Relaxed surfaces of CaSr2O3 (C2/m)

Miller indices refer to the conventional cell with roughly a = 6.2 Å, b = 10.7 Å, c = 6.2 Å, beta = 109.5°. A slab's termination, or an adsorbate's site, needn't be the most stable one. Unless it was free, the lattice is the bulk crystal's, which may come from another functional.

A (131) slab (10 Ca, 30 O and 20 Sr atoms), relaxed in r2SCAN+rVV10:
60
Lattice="7.9447 0 0 3.1814 9.5332 0 0 0 25.566" pbc="T T F"
Sr 6.731 0.386 7.73
Sr 2.022 2 7.724
Sr 8.343 5.174 7.717
Sr 6.745 8.326 7.747
O 7.498 2.814 7.799
O 2.857 4.404 7.808
O 5.872 5.916 7.837
O 4.366 9.069 7.8
O 4.37 1.26 7.886
Ca 5.146 3.593 7.887
Ca 3.569 6.721 7.891
O 9.197 7.505 7.891
O 6.672 0.356 10.244
O 5.154 3.522 10.224
O 3.533 6.777 10.238
O 6.827 8.373 10.22
Ca 4.364 1.18 10.253
O 2.038 1.953 10.278
Sr 7.55 2.776 10.264
Sr 2.759 4.362 10.291
O 8.345 5.226 10.294
Sr 5.98 5.963 10.284
Ca 9.132 7.547 10.256
Sr 4.371 9.145 10.266
O 4.313 1.222 12.713
O 9.13 7.48 12.717
Sr 6.757 0.393 12.761
Ca 1.986 1.983 12.782
O 7.634 2.82 12.761
Sr 5.164 3.574 12.783
O 2.694 4.329 12.805
Ca 8.342 5.165 12.784
Sr 3.571 6.755 12.805
Sr 6.755 8.341 12.783
O 4.38 9.201 12.849
O 6.015 5.926 12.853
O 6.795 0.371 15.328
Sr 4.348 1.186 15.282
O 1.983 1.923 15.272
Sr 7.569 2.786 15.275
O 5.174 3.627 15.342
Sr 2.778 4.372 15.302
O 8.29 5.195 15.288
Ca 5.963 5.968 15.313
O 3.656 6.792 15.322
Sr 9.139 7.537 15.3
O 6.682 8.308 15.346
Ca 4.378 9.134 15.31
Ca 6.759 0.427 17.675
O 4.456 1.232 17.729
Ca 5.182 3.555 17.679
O 5.958 5.888 17.68
O 4.312 9.177 17.675
Sr 1.985 1.974 17.849
O 7.471 2.744 17.758
O 2.83 4.334 17.767
Sr 8.306 5.148 17.842
Sr 3.597 6.763 17.836
O 9.144 7.612 17.766
Sr 6.764 8.355 17.819

A (10-1) slab (10 Ca, 30 O and 20 Sr atoms), relaxed in r2SCAN+rVV10:
60
Lattice="7.1062 0 0 0 10.6562 0 0 0 25.5691" pbc="T T F"
Sr 3.546 1.773 7.719
Sr 0.017 5.328 7.739
Sr 3.546 8.883 7.719
O 1.686 0 7.808
O 5.42 0 7.834
O 5.36 3.503 7.801
Sr 3.531 5.328 7.754
O 5.36 7.153 7.801
Ca 0.014 1.75 7.886
O 1.746 3.494 7.89
O 1.746 7.162 7.89
Ca 0.014 8.906 7.886
O 0.03 1.82 10.224
O 3.47 5.328 10.213
O 0.03 8.836 10.224
Sr 1.794 0 10.29
Sr 5.307 0 10.28
O 3.521 1.827 10.294
Ca 1.782 3.555 10.258
Sr 5.323 3.55 10.269
O 0.082 5.328 10.257
Ca 1.782 7.101 10.258
Sr 5.323 7.106 10.269
O 3.521 8.829 10.294
O 1.81 3.502 12.716
O 1.81 7.154 12.716
O 1.867 0 12.804
O 5.234 0 12.765
Ca 3.551 1.783 12.785
Sr 7.104 1.785 12.785
Sr 3.551 5.328 12.785
Sr 7.104 5.328 12.785
Ca 3.551 8.873 12.785
Sr 7.104 8.871 12.785
O 5.291 3.502 12.853
O 5.291 7.154 12.853
Sr 1.795 0 15.289
Sr 5.307 0 15.28
O 3.58 1.827 15.275
O 7.071 1.82 15.345
Sr 1.778 3.55 15.3
Ca 5.32 3.555 15.311
O 7.02 5.328 15.312
Sr 1.778 7.106 15.3
Ca 5.32 7.101 15.311
O 3.58 8.829 15.275
O 7.071 8.836 15.345
O 3.632 5.328 15.357
O 1.681 0 17.735
Ca 7.087 1.75 17.683
O 5.355 3.494 17.679
O 5.355 7.162 17.679
Ca 7.087 8.906 17.683
O 5.416 0 17.761
Sr 3.556 1.773 17.85
O 1.742 3.503 17.768
Sr 3.571 5.328 17.815
Sr 7.085 5.328 17.83
O 1.742 7.153 17.768
Sr 3.556 8.883 17.85
